Relaxed crystal structures

Ta2S3 (P21/m), relaxed in r2SCAN:
{"group": "P2_1/m", "cell": {"a": 6.217, "b": 3.326, "c": 8.853, "beta": 102.96}, "sites": [["Ta", "2e", 0.1191, 0.25, 0.1373], ["Ta", "2e", 0.3159, 0.25, 0.5072], ["S", "2e", 0.5212, 0.25, 0.3002], ["S", "2e", 0.736, 0.25, 0.0137], ["S", "2e", 0.9648, 0.25, 0.6556]]}

AuTa2S4 (Imm2), relaxed in r2SCAN:
{"group": "Imm2", "cell": {"a": 3.353, "b": 15.282, "c": 5.821}, "sites": [["Au", "2a", 0, 0, 0], ["Ta", "4d", 0, 0.2497, 0.3318], ["S", "4d", 0, 0.1496, -0.0018], ["S", "4d", 0, 0.3494, -0.001]]}

CuTa2S4 (P3m1), relaxed in r2SCAN:
{"group": "P3m1", "cell": {"a": 3.363, "c": 12.921}, "sites": [["Cu", "1a", 0, 0, 0], ["Ta", "1a", 0, 0, 0.2222], ["Ta", "1b", "1/3", "2/3", 0.7101], ["S", "1a", 0, 0, 0.5937], ["S", "1a", 0, 0, 0.8306], ["S", "1b", "1/3", "2/3", 0.0983], ["S", "1b", "1/3", "2/3", 0.3394]]}

CuTa2S4 (Pmc21), relaxed in r2SCAN:
{"group": "Pmc2_1", "cell": {"a": 3.362, "b": 5.801, "c": 13.016}, "sites": [["Cu", "2a", 0, 0.3419, 0.037], ["Ta", "2a", 0, 0.3254, 0.2519], ["Ta", "2b", 0.5, 0.8386, 0.2513], ["S", "2a", 0, 0.6693, 0.1347], ["S", "2a", 0, 0.6648, 0.369], ["S", "2b", 0.5, 0.1604, 0.1289], ["S", "2b", 0.5, 0.1669, 0.3708]]}

Ta2NbS6 (C2/m), relaxed in r2SCAN:
{"group": "C2/m", "cell": {"a": 16.088, "b": 3.392, "c": 7.387, "beta": 110.21}, "sites": [["Ta", "4i", 0.3439, 0, 0.6857], ["Nb", "2a", 0, 0, 0], ["S", "4i", 0.1656, 0, 0.0842], ["S", "4i", 0.1735, 0, 0.5691], ["S", "4i", 0.5, 0, 0.751]]}

Ta2NbS6 (Cmcm), relaxed in r2SCAN:
{"group": "Cmcm", "cell": {"a": 3.342, "b": 17.387, "c": 12.728}, "sites": [["Nb", "4c", 0, 0.0005, 0.25], ["Ta", "4c", 0, 0.3335, 0.25], ["Ta", "4c", 0, 0.6675, 0.25], ["S", "8f", 0, 0.1119, 0.1281], ["S", "8f", 0, 0.4433, 0.1275], ["S", "8f", 0, 0.7781, 0.1278]]}

TiTa4S10 (R3m), relaxed in r2SCAN:
{"group": "R3m", "cell": {"a": 3.341, "c": 95.659}, "sites": [["Ti", "3a", 0, 0, 0], ["Ta", "3a", 0, 0, 0.2002], ["Ta", "3a", 0, 0, 0.3997], ["Ta", "3a", 0, 0, 0.6004], ["Ta", "3a", 0, 0, 0.8], ["S", "3a", 0, 0, 0.0502], ["S", "3a", 0, 0, 0.0827], ["S", "3a", 0, 0, 0.2509], ["S", "3a", 0, 0, 0.2833], ["S", "3a", 0, 0, 0.4504], ["S", "3a", 0, 0, 0.4829], ["S", "3a", 0, 0, 0.6511], ["S", "3a", 0, 0, 0.6823], ["S", "3a", 0, 0, 0.8506], ["S", "3a", 0, 0, 0.8831]]}

TiTa4S10 (P-1), relaxed in r2SCAN:
{"group": "P-1", "cell": {"a": 5.87, "b": 8.972, "c": 6.164, "alpha": 90.25, "beta": 90.26, "gamma": 108.72}, "sites": [["Ti", "1a", 0, 0, 0], ["Ta", "2i", 0.4225, 0.7994, 0.0005], ["Ta", "2i", 0.8167, 0.5991, 0.001], ["S", "2i", 0.2591, 0.1991, 0.2446], ["S", "2i", 0.6705, 0.0019, 0.2394], ["S", "2i", 0.0731, 0.8021, 0.2357], ["S", "2i", 0.4697, 0.5987, 0.2414], ["S", "2i", 0.8618, 0.3982, 0.2494]]}

Ba3Ta2S7 (I4/mmm), relaxed in r2SCAN:
{"group": "I4/mmm", "cell": {"a": 4.827, "c": 25.467}, "sites": [["Ba", "2a", 0, 0, 0], ["Ba", "4e", 0, 0, 0.1832], ["Ta", "4e", 0, 0, 0.4045], ["S", "2b", 0, 0, 0.5], ["S", "4e", 0, 0, 0.3051], ["S", "8g", 0, 0.5, 0.0954]]}
